Relaxed surfaces of NaSn5Cu5Sc4K2 (P3m1)

Miller indices refer to the conventional cell with roughly a = 4.4 Å, c = 25.8 Å. A slab's termination, or an adsorbate's site, needn't be the most stable one. Unless it was free, the lattice is the bulk crystal's, which may come from another functional.

A (0001) slab (5 Cu, 2 K, 1 Na, 4 Sc and 5 Sn atoms), relaxed in r2SCAN+rVV10 with the first 11 atoms held:
17
Lattice="4.4104 0 0 -2.2052 3.8195 0 0 0 37.326" pbc="T T F"
Sn 0 2.546 13.175
Cu 2.205 1.273 13.505
Sc 0 0 14.886
Cu 0 2.546 15.888
Sn 2.205 1.273 16.729
Sc 0 2.546 18.526
Cu 2.205 1.273 19.403
Sn 0 0 20.276
Sc 2.205 1.273 22.079
Cu 0 0 22.929
Sn 0 2.546 23.827
K 2.205 1.273 7.99
Na 0 0 11.358
Sc 0 0 25.595
Cu 0 2.546 26.572
Sn 2.205 1.273 27.209
K 0 0 29.515

A (01-13) slab (15 Cu, 6 K, 3 Na, 12 Sc and 15 Sn atoms), relaxed in r2SCAN+rVV10 with the first 20 atoms held:
51
Lattice="4.4104 0 0 -2.2052 28.2877 0 0 0 26.277" pbc="T T F"
Sc 2.205 14.659 11.272
Cu 2.205 1.543 11.513
Sc 0 10.93 11.532
Sc 2.205 7.165 11.807
Cu 0 16.06 12.044
Sc 0 3.322 12.117
Cu 2.205 12.223 12.351
Cu 0 8.483 12.616
Cu 2.205 4.753 12.876
Sn 2.205 17.132 12.961
Sn 0 13.559 13.152
K 0 19.819 13.163
Sn 2.205 9.796 13.426
Na 0 0.075 13.556
Sn 0 6.038 13.699
K 0 24.597 13.832
Sn 2.205 2.273 13.975
Sc 0 16.206 14.764
Cu 0 3.09 15.005
Sc 2.205 12.477 15.024
Sc 0 13.038 7.928
Sc 2.205 9.389 8.122
Sc 0 5.764 8.429
Cu 2.205 14.381 8.672
Sc 2.205 2.04 8.768
Cu 0 10.659 8.814
Cu 2.205 7.004 9.083
Cu 0 3.349 9.32
Sn 0 15.569 9.377
K 2.205 18.186 9.464
Sn 2.205 11.956 9.673
Sn 0 8.293 9.97
K 2.205 22.985 10.047
Sn 2.205 4.595 10.21
Sn 0 0.807 10.27
Na 0 26.923 10.534
Sc 0 8.637 15.281
Sc 2.205 4.823 15.527
Cu 2.205 17.659 15.595
Cu 0 13.784 15.885
Cu 2.205 10.015 16.125
Sn 2.205 15.151 16.336
Sn 0 18.632 16.472
Cu 0 6.209 16.56
Sn 0 11.29 16.584
Sn 2.205 7.561 16.958
Na 2.205 1.664 17.09
K 2.205 21.105 17.45
Sn 0 3.761 17.558
K 2.205 26.332 17.567
Cu 2.205 5.149 18.009

A (11-24) slab (25 Cu, 10 K, 5 Na, 20 Sc and 25 Sn atoms), relaxed in r2SCAN+rVV10 with the first 48 atoms held:
85
Lattice="7.639 0 0 0 27.3259 0 0 0 29.7872" pbc="T T F"
Sc 6.366 6.172 12.188
Sc 0 13.573 12.383
Sn 2.546 0.395 12.548
Cu 1.273 7.002 12.471
Cu 5.093 0.708 12.655
Cu 2.546 14.489 12.695
Sn 3.82 7.828 12.753
Sn 5.093 15.066 12.892
K 1.273 21.903 12.894
Sc 0 2.015 13.101
Sc 1.273 9.535 13.335
Cu 2.546 2.963 13.424
Cu 3.82 10.339 13.61
Sn 5.093 3.759 13.696
K 0 17.314 13.659
Sn 6.366 11.189 13.9
Na 3.82 25.268 14.041
Sc 2.546 5.46 14.276
Sc 3.82 12.861 14.47
Cu 5.093 6.29 14.559
Sn 6.366 27.009 14.635
Cu 1.273 27.322 14.742
Sn 0 7.116 14.84
Cu 6.366 13.778 14.782
Sn 1.273 14.354 14.979
K 5.093 21.192 14.981
Sc 3.82 1.303 15.188
Sc 5.093 8.823 15.423
Cu 6.366 2.251 15.511
Cu 0 9.628 15.697
K 3.82 16.602 15.746
Sn 1.273 3.047 15.783
Sn 2.546 10.477 15.987
Na 0 24.556 16.129
Sc 6.366 4.748 16.363
Cu 1.273 5.578 16.646
Sc 0 12.149 16.557
Sn 2.546 26.297 16.723
Cu 5.093 26.61 16.829
Sn 3.82 6.404 16.928
Cu 2.546 13.066 16.87
Sn 5.093 13.642 17.066
K 1.273 20.48 17.068
Sc 0 0.592 17.275
Sc 1.273 8.111 17.51
Cu 2.546 1.54 17.598
Cu 3.82 8.916 17.784
Sn 5.093 2.336 17.87
Na 3.724 4.589 6.774
K 7.136 0.369 7.141
Sn 2.441 2.075 8.09
Cu 4.943 2.732 8.75
Sc 7.635 3.578 9.05
Cu 2.602 4.314 9.4
Sn 5.081 5.272 9.473
Na 3.65 26.997 9.69
Sc 2.502 6.868 10.183
Sn 6.359 1.15 10.381
Cu 1.311 1.513 10.465
Cu 5.149 7.686 10.471
Sn 0.017 8.568 10.566
K 5.024 23.196 10.593
Sc 3.791 2.722 11.152
Sc 5.122 10.233 11.327
Cu 6.335 3.684 11.36
Sn 1.252 4.488 11.648
Cu 0.086 10.997 11.608
Sn 2.594 11.942 11.659
Na 0.03 26.026 11.909
Sn 6.337 9.823 17.882
K 0.077 15.832 17.92
Sc 2.616 4.041 18.336
Sc 3.799 11.406 18.545
Cu 5.199 4.89 18.63
Cu 6.384 12.227 18.997
Sn 0.077 5.371 19.108
Sc 5.548 7.515 19.395
Sn 1.26 12.99 19.386
Cu 0.85 7.554 20.15
Sc 0.328 10.256 20.195
Sn 3.088 8.819 20.366
K 4.234 14.538 20.39
Cu 2.755 11.424 20.924
Sn 5.284 11.048 21.265
K 0.328 12.736 22.849

A (10-13) slab (15 Cu, 6 K, 3 Na, 12 Sc and 15 Sn atoms), relaxed in r2SCAN+rVV10 with the first 20 atoms held:
51
Lattice="4.4104 0 0 2.2052 28.2877 0 0 0 25.8529" pbc="T T F"
K 2.205 20.987 10.956
Sn 2.205 2.428 11.089
Cu 2.205 9.128 11.272
Sc 4.41 0.228 11.506
Sn 4.41 13.522 11.826
Sn 4.41 26.435 11.977
Cu 2.205 4.873 12.172
Sc 2.205 11.564 12.351
Sn 4.41 9.433 12.8
Cu 2.205 0.628 13.076
Sc 2.205 7.32 13.256
Cu 2.205 26.221 13.275
Na 4.41 23.721 13.56
Sn 4.41 5.155 13.689
Cu 4.41 11.934 13.908
K 2.205 15.178 13.952
Sc 2.205 3.04 14.145
K 4.41 19.44 14.448
Sn 4.41 0.881 14.581
Cu 4.41 7.581 14.764
Cu 4.41 10.947 7.501
Sn 2.205 12.512 7.697
Cu 4.41 3.893 8.08
Sc 2.205 1.756 8.173
Sn 2.205 28.1 8.367
Sn 2.205 9.672 8.502
K 4.41 15.038 8.595
Cu 4.41 2.157 9.645
Cu 4.41 27.699 9.704
Sc 4.41 8.183 9.794
Sc 4.41 11.367 9.949
Na 2.205 25.408 9.974
Sn 2.205 6.453 10.142
Cu 2.205 13.096 10.28
Sc 4.41 4.606 10.709
Sc 4.41 27.044 14.899
Sn 2.205 12.114 15.41
Cu 4.41 3.35 15.606
Sn 2.205 24.94 15.584
Sc 4.41 9.971 15.731
Sn 2.205 7.787 16.355
Sc 4.41 5.74 16.723
Cu 2.205 27.362 16.68
Cu 4.41 25.568 16.919
Na 2.205 22.312 17.06
Sn 2.205 3.681 17.177
Cu 2.205 10.235 17.157
Sc 4.41 1.69 17.634
K 4.41 13.419 17.74
Sn 4.41 28.059 17.901
K 2.205 18.01 18.175

A (01-12) slab (15 Cu, 6 K, 3 Na, 12 Sc and 15 Sn atoms), relaxed in r2SCAN+rVV10 with the first 17 atoms held:
51
Lattice="4.4104 0 0 0 26.9676 0 0 0 26.0596" pbc="T T F"
Sc 2.205 4.567 11.443
Sc 0 8.418 11.633
Sc 2.205 12.186 11.848
Sc 0 15.917 12.073
K 0 24.358 12.235
Na 2.205 1.16 12.449
Cu 0 5.888 12.38
Cu 2.205 9.619 12.606
Cu 0 13.362 12.828
Cu 2.205 17.206 13.02
Sn 0 3.286 13.149
Sn 2.205 7.055 13.363
Sn 0 10.817 13.58
Sn 2.205 14.583 13.795
Sn 0 18.151 14.068
Cu 2.205 3.963 14.276
K 2.205 20.79 14.617
Sc 0 3.723 7.959
Sc 2.205 7.46 8.104
Sc 0 11.1 8.269
K 2.205 23.384 8.272
Sc 2.205 14.742 8.547
Cu 2.205 4.948 8.676
Cu 0 8.607 8.911
Cu 2.205 12.268 9.118
Na 0 0.107 9.154
Sn 2.205 2.298 9.286
Cu 0 15.98 9.458
Sn 0 6.072 9.719
Sn 2.205 9.772 9.957
Sn 0 13.446 10.138
Sn 2.205 17.068 10.308
Cu 0 2.83 10.599
K 0 19.667 10.752
Sc 0 5.616 15.017
Sc 2.205 9.437 15.27
Sc 0 13.286 15.503
Sc 2.205 17.053 15.687
Na 0 2.26 16.156
Cu 2.205 6.86 16.225
Cu 0 10.7 16.283
K 2.205 25.292 16.34
Cu 2.205 14.486 16.513
Cu 0 18.363 16.739
Sn 0 8.153 16.792
Sn 2.205 4.3 16.893
Sn 2.205 11.915 16.896
Sn 0 15.787 17.121
Cu 0 5.625 17.519
Sn 2.205 19.163 17.766
K 0 21.335 19.186

A (01-11) slab (15 Cu, 6 K, 3 Na, 12 Sc and 15 Sn atoms), relaxed in r2SCAN+rVV10 with the first 21 atoms held:
51
Lattice="4.4104 0 0 -2.2052 26.1436 0 0 0 27.0702" pbc="T T F"
Cu 0 15.889 11.334
K 2.205 23.08 11.559
Sn 0 13.183 11.733
Sc 2.205 4.152 11.78
Na 2.205 0.639 12.299
Sc 0 7.939 12.508
Sn 2.205 16.677 12.504
Cu 0 5.329 12.893
Sc 2.205 11.64 13.248
Sn 0 2.645 13.289
K 0 19.213 13.417
Cu 2.205 8.992 13.639
Sn 2.205 6.347 14.03
Sc 0 15.303 13.994
Cu 0 12.667 14.383
Cu 2.205 3.158 14.501
Sn 0 10.042 14.771
Cu 2.205 16.447 15.112
K 0 23.638 15.337
Sn 2.205 13.741 15.512
Sc 0 4.71 15.558
K 0 22.358 7.66
Sc 0 3.831 8.206
Sn 0 14.138 8.624
Sc 2.205 7.502 8.853
Na 0 0.057 8.952
Cu 2.205 4.939 9.094
K 2.205 18.027 9.169
Sn 2.205 2.232 9.32
Sc 0 11.128 9.506
Cu 0 8.546 9.821
Sn 0 5.91 10.28
Sc 2.205 14.695 10.367
Cu 0 2.584 10.699
Cu 2.205 12.112 10.663
Sn 2.205 9.523 11.005
Na 0 1.235 16.152
Sc 2.205 8.423 16.249
Sn 0 17.342 16.309
Cu 2.205 5.762 16.891
Sc 0 12.227 17.032
Sn 2.205 3.136 17.16
Cu 0 9.547 17.426
Sn 0 6.969 17.63
Sc 2.205 15.793 17.715
K 2.205 19.723 17.659
Cu 0 4.351 18.014
Sn 2.205 10.639 18.205
Cu 2.205 13.215 18.219
Cu 0 16.841 18.807
Sn 0 14.33 19.151

A (01-13) slab (15 Cu, 6 K, 3 Na, 12 Sc and 15 Sn atoms), relaxed in r2SCAN+rVV10 with the first 22 atoms held:
51
Lattice="4.4104 0 0 -2.2052 28.2877 0 0 0 28.0801" pbc="T T F"
Sn 2.205 9.796 11.737
Na 0 0.075 11.867
Sn 0 6.038 12.01
K 0 24.597 12.143
Sn 2.205 2.273 12.286
Sc 0 16.206 13.075
Cu 0 3.09 13.316
Sc 2.205 12.477 13.335
Sc 0 8.712 13.61
Cu 2.205 17.607 13.847
Sc 2.205 4.869 13.92
Cu 0 13.77 14.154
Cu 2.205 10.03 14.419
Cu 0 6.301 14.679
Sn 0 18.68 14.764
Sn 2.205 15.106 14.955
K 2.205 21.367 14.966
Sn 0 11.344 15.229
Na 2.205 1.622 15.359
Sn 2.205 7.585 15.502
K 2.205 26.144 15.635
Sn 0 3.82 15.778
K 2.205 16.966 7.606
Sn 0 13.671 8.227
Sc 0 10.944 9.876
Sc 2.205 14.554 9.861
Sc 2.205 7.222 10.251
Cu 0 15.932 10.373
Sc 0 3.471 10.61
Cu 2.205 12.168 10.739
Cu 0 8.507 10.87
Cu 2.205 4.781 11.118
Sn 2.205 17.205 11.156
K 0 19.841 11.346
Sn 0 13.483 11.557
Sc 2.205 17.668 16.538
Sc 0 14.046 16.831
Cu 2.205 4.572 16.906
Sc 2.205 10.191 17.074
Sc 0 6.359 17.329
Cu 0 18.981 17.292
Cu 2.205 15.319 17.71
Cu 0 11.569 17.923
Cu 2.205 7.759 18.341
Sn 0 16.649 18.299
Sn 2.205 12.834 18.39
Sn 0 9.11 18.744
Na 0 3.259 18.913
K 0 28.131 19.312
Sn 2.205 5.338 19.41
Cu 0 6.714 19.821

A (02-23) slab (30 Cu, 12 K, 6 Na, 24 Sc and 30 Sn atoms), relaxed in r2SCAN+rVV10 with the first 42 atoms held:
102
Lattice="4.4104 0 0 -2.2052 52.98 0 0 0 28.0922" pbc="T T F"
Cu 2.205 39.129 11.805
Sn 0 32.8 11.903
K 2.205 50.14 11.974
Sc 0 8.202 12.136
K 0 19.512 12.238
Cu 0 42.951 12.262
Na 2.205 0.906 12.448
Sn 2.205 36.538 12.379
Sc 2.205 11.947 12.61
Cu 0 29.652 12.6
Cu 0 5.627 12.706
Sn 0 40.281 12.854
Sc 0 15.653 13.093
Cu 2.205 9.334 13.189
Sn 0 2.978 13.293
Sn 2.205 43.821 13.374
Sc 2.205 31.277 13.545
Cu 0 13.052 13.67
Sn 2.205 6.723 13.768
K 0 24.063 13.838
Sc 0 35.105 14
Cu 2.205 16.874 14.127
K 0 46.415 14.103
Sn 0 10.461 14.244
Na 2.205 27.809 14.313
Cu 2.205 3.575 14.465
Sc 2.205 38.85 14.475
Cu 0 32.53 14.571
Sn 2.205 14.204 14.719
Sc 0 42.556 14.958
Cu 2.205 36.237 15.054
Sn 0 17.744 15.238
Sn 0 29.881 15.158
Sc 0 5.2 15.409
Cu 0 39.955 15.534
Sn 2.205 33.626 15.632
K 0 50.966 15.703
Sc 2.205 9.028 15.865
K 2.205 20.338 15.968
Cu 2.205 43.777 15.991
Sn 0 37.364 16.108
Na 0 1.732 16.177
Sn 0 14.137 7.827
K 2.205 17.757 8.011
Sc 0 3.785 8.139
K 0 49.142 8.13
Sc 2.205 7.488 8.514
Cu 2.205 4.953 8.942
Sc 0 11.168 8.915
Na 0 0.071 9.146
Sn 2.205 2.266 9.36
Cu 0 8.601 9.406
Sc 2.205 14.698 9.568
Sn 0 40.885 9.707
K 2.205 22.96 9.785
Cu 2.205 12.18 10.014
Sc 0 30.598 9.98
K 2.205 45.029 10.006
Sn 0 6.009 10.059
Cu 0 15.922 10.39
Sc 2.205 34.329 10.401
Sn 2.205 9.643 10.525
Cu 0 2.717 10.712
Cu 2.205 31.783 10.775
Sc 0 37.997 10.793
Na 0 26.939 11.003
Sn 0 13.308 11.062
Sn 2.205 29.118 11.252
Cu 0 35.441 11.279
Sn 2.205 16.973 11.433
Sc 2.205 41.703 11.374
Sc 2.205 4.359 11.669
Sc 0 12.812 16.351
Cu 2.205 30.381 16.412
Cu 2.205 6.374 16.626
Sn 2.205 41.098 16.559
Sc 2.205 16.417 16.779
Cu 0 10.186 16.956
Sn 2.205 3.758 17.112
Sn 0 44.756 17.119
Sc 0 32.056 17.181
Sn 0 7.615 17.291
Cu 2.205 13.894 17.466
Sn 2.205 11.337 17.672
Sc 2.205 35.863 17.687
Cu 0 17.561 17.778
Cu 0 5.029 17.883
K 2.205 25.047 17.865
Na 0 28.677 18.113
Sc 0 39.696 18.202
Sn 0 15.079 18.304
K 2.205 47.218 18.303
Cu 2.205 33.227 18.451
Sc 2.205 43.3 18.627
Cu 0 37.049 18.787
Sn 2.205 30.641 19.014
Sn 0 34.476 19.109
Cu 2.205 40.766 19.308
Sn 2.205 38.197 19.491
Cu 0 44.421 19.644
Cu 0 31.914 19.691
Sn 0 41.943 20.164

A (11-23) slab (25 Cu, 10 K, 5 Na, 20 Sc and 25 Sn atoms), relaxed in r2SCAN+rVV10 with the first 37 atoms held:
85
Lattice="7.639 0 0 3.8195 26.6957 0 0 0 28.6186" pbc="T T F"
Sn 3.82 8.195 12.132
Na 3.82 25.682 12.053
K 7.639 17.722 12.293
Sn 2.546 0.769 12.509
Cu 5.093 1.089 12.591
Sc 8.912 9.942 12.579
Cu 3.82 10.766 12.79
Sc 7.639 2.427 12.933
Sn 6.366 11.635 13.012
Cu 2.546 3.397 13.181
K 5.093 21.692 13.308
Sn 5.093 4.212 13.39
Sc 3.82 13.347 13.45
Cu 6.366 14.285 13.69
Sc 2.546 5.953 13.835
Sn 8.912 14.875 13.841
Cu 5.093 6.803 14.052
Na 7.639 25.135 14.189
Sn 7.639 7.648 14.268
K 3.82 17.176 14.429
Sn 6.366 0.222 14.645
Cu 1.273 0.542 14.727
Sc 5.093 9.396 14.715
Cu 7.639 10.219 14.926
Sc 3.82 1.881 15.069
Sn 2.546 11.088 15.148
Cu 6.366 2.851 15.318
K 8.912 21.145 15.445
Sn 1.273 3.666 15.526
Sc 7.639 12.8 15.586
Cu 2.546 13.738 15.826
Sc 6.366 5.407 15.971
Sn 5.093 14.329 15.977
Cu 1.273 6.256 16.189
Na 3.82 24.589 16.326
Sn 3.82 7.102 16.405
K 7.639 16.63 16.566
Na 3.72 4.486 6.436
K 7.185 0.25 7.171
Sn 2.456 2.079 7.952
Cu 4.955 2.792 8.551
Sc 7.642 3.65 8.783
Cu 2.605 4.418 9.075
Sn 5.089 5.38 9.07
Sc 2.512 7.021 9.664
Na 7.492 26.48 9.741
Cu 5.166 7.852 9.881
Sn 7.674 8.714 9.866
Sn 6.365 1.351 10.304
Cu 1.315 1.691 10.344
Sc 5.159 10.46 10.53
Cu 7.774 11.202 10.707
Sn 2.682 12.14 10.681
Sc 3.792 2.966 10.936
K 8.847 22.679 10.898
Cu 6.337 3.957 11.075
Sn 1.254 4.778 11.298
Sc 7.793 13.749 11.429
Sn 5.209 15.095 11.358
Cu 2.714 14.744 11.642
Sc 6.391 6.51 11.735
Cu 1.276 7.36 11.949
Cu 5.005 0.496 16.937
Sc 8.869 8.84 16.922
Cu 3.816 9.628 17.03
Sn 6.297 26.376 16.993
Sc 7.666 1.423 17.132
Sn 6.328 10.577 17.091
Cu 2.614 2.271 17.355
Sc 3.795 12.198 17.614
Sn 5.142 3.067 17.786
Sc 2.608 4.829 17.974
Cu 6.373 13.066 18.008
Cu 5.202 5.696 18.241
Sn 8.885 13.868 18.316
Sn 7.724 6.222 18.678
Sc 5.541 8.379 18.768
K 4.208 15.494 19.182
Sc 7.948 11.213 19.369
Cu 8.465 8.499 19.562
Sn 3.075 9.774 19.625
K 3.696 0.87 20.034
Cu 2.737 12.426 19.982
Sn 5.263 12.087 20.363
K 7.933 13.958 21.741

A (02-21) slab (30 Cu, 12 K, 6 Na, 24 Sc and 30 Sn atoms), relaxed in r2SCAN+rVV10 with the first 49 atoms held:
102
Lattice="4.4104 0 0 -2.2052 51.8669 0 0 0 29.5033" pbc="T T F"
Cu 0 15.642 11.999
Sn 2.205 31.723 12.088
Sn 0 12.915 12.2
Cu 2.205 28.507 12.326
K 0 44.599 12.414
Sc 0 7.628 12.591
K 2.205 22.798 12.747
Sc 0 40.657 12.705
Cu 0 4.997 12.785
Cu 0 38 12.901
Sn 0 2.292 12.985
Sn 0 35.354 13.097
Sn 2.205 16.344 13.224
Sc 0 29.979 13.494
Sc 2.205 11.266 13.599
Cu 2.205 8.596 13.796
Na 0 26.437 13.755
Cu 2.205 41.716 13.904
Sn 2.205 5.93 13.993
Sn 2.205 38.989 14.105
Cu 2.205 2.714 14.23
K 0 18.806 14.319
Sc 2.205 33.702 14.495
Sc 0 14.864 14.61
Cu 2.205 31.072 14.69
K 0 48.872 14.652
Cu 0 12.207 14.806
Sn 2.205 28.366 14.889
Sn 0 9.561 15.001
Sn 0 42.418 15.128
Sc 0 4.186 15.398
Sc 0 37.34 15.503
Na 0 0.644 15.66
Cu 0 34.671 15.701
Cu 2.205 15.924 15.808
Sn 0 32.004 15.897
Sn 2.205 13.196 16.01
Cu 0 28.789 16.135
K 2.205 44.88 16.223
Sc 2.205 7.91 16.4
Sc 2.205 40.938 16.514
Cu 2.205 5.279 16.594
K 0 23.079 16.556
Cu 2.205 38.281 16.711
Sn 2.205 2.573 16.794
Sn 2.205 35.635 16.906
Sn 0 16.625 17.033
Sc 2.205 30.26 17.303
Sc 0 11.547 17.408
Sc 0 3.897 7.973
Na 0 0.108 8.536
K 0 22.328 8.8
Sc 2.205 7.485 8.912
Sn 2.205 2.219 8.961
Cu 2.205 4.92 8.954
Sn 0 14.114 9.165
Sc 0 11.042 9.825
Sc 2.205 29.818 9.867
Cu 0 8.447 9.955
K 2.205 17.903 9.973
Sn 0 5.784 10.215
Cu 0 2.515 10.391
Na 2.205 26.043 10.417
K 2.205 48.377 10.547
Cu 0 30.875 10.83
Sc 0 33.453 10.829
Sc 2.205 14.52 10.947
Sn 0 28.172 10.919
Cu 2.205 11.926 11.058
Sn 2.205 9.325 11.212
Sn 2.205 41.967 11.231
Sc 2.205 3.924 11.583
Na 2.205 0.415 11.711
Sc 2.205 37.057 11.793
Cu 2.205 34.431 11.855
Sn 0 6.3 17.631
Na 2.205 26.749 17.634
Cu 0 8.883 17.663
Cu 0 42.037 17.724
Cu 0 3.724 17.821
Sn 0 39.271 17.899
Sc 0 33.904 18.263
Sc 2.205 15.08 18.37
Sn 2.205 9.922 18.538
K 2.205 18.965 18.539
Cu 2.205 12.479 18.668
Cu 0 31.205 18.714
Sn 0 28.566 18.786
Sn 2.205 42.813 18.984
K 0 0.866 19.178
Sc 2.205 37.657 19.318
Cu 0 16.06 19.52
Sn 2.205 32.358 19.539
Cu 2.205 34.945 19.514
Sn 0 13.524 19.662
Cu 2.205 29.721 19.725
Sc 0 41.138 20.263
Sn 0 35.976 20.368
K 0 44.99 20.549
Cu 0 38.538 20.59
Cu 2.205 42.108 21.432
Sn 2.205 39.575 21.606

A (10-10) slab (15 Cu, 6 K, 3 Na, 12 Sc and 15 Sn atoms), relaxed in r2SCAN+rVV10 with the first 23 atoms held:
51
Lattice="4.4104 0 0 0 25.863 0 0 0 29.5648" pbc="T T F"
Na 0 0.082 12.873
Sc 0 3.633 12.873
Sn 0 9.023 12.873
Cu 0 11.676 12.873
Sc 0 14.341 12.873
K 0 18.293 12.873
Sn 2.205 1.922 14.146
Cu 2.205 4.635 14.146
Sc 2.205 7.273 14.146
Sn 2.205 12.574 14.146
Cu 2.205 15.309 14.146
Cu 0 2.252 15.419
Sn 0 5.476 15.419
Cu 0 8.15 15.419
Sc 0 10.826 15.419
Sn 0 15.918 15.419
K 0 22.39 15.419
Na 2.205 0.082 16.692
Sc 2.205 3.633 16.692
Sn 2.205 9.023 16.692
Cu 2.205 11.676 16.692
Sc 2.205 14.341 16.692
K 2.205 18.293 16.692
K 0 23.043 7.231
Sc 2.205 3.817 9.287
Na 2.205 0.002 9.449
Sn 0 2.07 10.165
Cu 0 4.779 10.326
Sc 0 7.345 10.451
K 2.205 22.264 11.328
Sn 2.205 15.745 11.493
Cu 2.205 2.219 11.572
Sn 2.205 5.573 11.643
Cu 2.205 8.239 11.564
Sc 2.205 10.846 11.69
Sc 0 7.188 17.918
Sn 0 12.573 17.949
Sn 0 1.816 18.038
Cu 0 15.345 17.98
Cu 0 4.458 18.175
Cu 2.205 2.905 19.063
Sn 2.205 5.551 19.081
Cu 2.205 8.134 19.241
Sc 2.205 10.855 19.245
Sn 2.205 16.029 19.295
Sn 0 9.101 20.169
Sc 0 14.256 20.443
Cu 0 11.639 20.579
K 0 18.028 21.089
Sn 2.205 12.597 21.669
Cu 2.205 15.134 21.683

A (02-21) slab (30 Cu, 12 K, 6 Na, 24 Sc and 30 Sn atoms), relaxed in r2SCAN+rVV10 with the first 54 atoms held:
102
Lattice="4.4104 0 0 -2.2052 51.8669 0 0 0 30.2497" pbc="T T F"
Sn 2.205 16.344 12.066
Sc 0 29.979 12.336
Sc 2.205 11.266 12.441
Cu 2.205 8.596 12.638
Na 0 26.437 12.597
Cu 2.205 41.716 12.745
Sn 2.205 5.93 12.835
Sn 2.205 38.989 12.947
Cu 2.205 2.714 13.072
K 0 18.806 13.161
Sc 2.205 33.702 13.337
Sc 0 14.864 13.452
Cu 2.205 31.072 13.531
K 0 48.872 13.494
Cu 0 12.207 13.648
Sn 2.205 28.366 13.731
Sn 0 9.561 13.843
Sn 0 42.418 13.97
Sc 0 4.186 14.24
Sc 0 37.34 14.345
Na 0 0.644 14.502
Cu 0 34.671 14.542
Cu 2.205 15.924 14.65
Sn 0 32.004 14.739
Sn 2.205 13.196 14.851
Cu 0 28.789 14.977
K 2.205 44.88 15.065
Sc 2.205 7.91 15.242
Cu 2.205 5.279 15.436
K 0 23.079 15.398
Sc 2.205 40.938 15.356
Sn 2.205 2.573 15.636
Cu 2.205 38.281 15.552
Sn 2.205 35.635 15.748
Sn 0 16.625 15.875
Sc 2.205 30.26 16.145
Sc 0 11.547 16.25
Cu 0 8.878 16.447
Na 2.205 26.718 16.406
Sn 0 6.211 16.644
Cu 0 41.998 16.555
Sn 0 39.27 16.756
Cu 0 2.996 16.881
K 2.205 19.087 16.97
Sc 0 33.984 17.146
Sc 2.205 15.146 17.261
Cu 0 31.353 17.341
K 2.205 49.153 17.303
Cu 2.205 12.488 17.457
Sn 0 28.647 17.54
Sn 2.205 9.842 17.652
Sn 2.205 42.699 17.779
Sc 2.205 4.467 18.049
Sc 2.205 37.621 18.154
K 0 23.209 7.146
Sc 2.205 29.911 8.751
Na 2.205 26.11 9.219
K 2.205 48.399 9.547
Sn 0 28.236 9.747
Cu 0 30.955 9.713
Sc 0 33.526 9.661
Sn 2.205 40.17 9.913
Sc 2.205 4.024 10.613
Sc 2.205 37.103 10.575
Cu 2.205 34.502 10.7
K 0 43.985 10.727
Sn 2.205 31.838 10.968
Cu 2.205 28.481 11.143
Na 2.205 0.249 11.163
K 2.205 22.591 11.293
Cu 0 5.08 11.576
Sc 0 7.655 11.579
Sn 0 2.377 11.666
Sc 0 40.593 11.694
Cu 0 37.996 11.803
Sn 0 35.391 11.953
Sn 2.205 32.355 18.334
Na 2.205 0.956 18.38
Cu 2.205 34.949 18.407
Cu 0 16.245 18.471
Sn 0 13.477 18.643
Cu 2.205 29.701 18.564
Sc 0 8.111 19.009
Sc 0 41.152 19.116
Sn 0 35.993 19.28
K 0 45.037 19.291
Cu 0 38.551 19.414
Sn 0 2.773 19.532
Cu 0 5.412 19.46
Sn 2.205 17.026 19.731
Sc 2.205 11.861 20.063
Sn 2.205 6.564 20.285
Cu 2.205 9.15 20.261
Cu 2.205 42.132 20.266
Sn 2.205 39.597 20.409
Cu 2.205 3.926 20.471
Sc 0 15.341 21.005
Sn 0 10.182 21.116
Cu 0 12.742 21.336
K 0 19.147 21.382
Cu 2.205 16.308 22.178
Sn 2.205 13.777 22.351
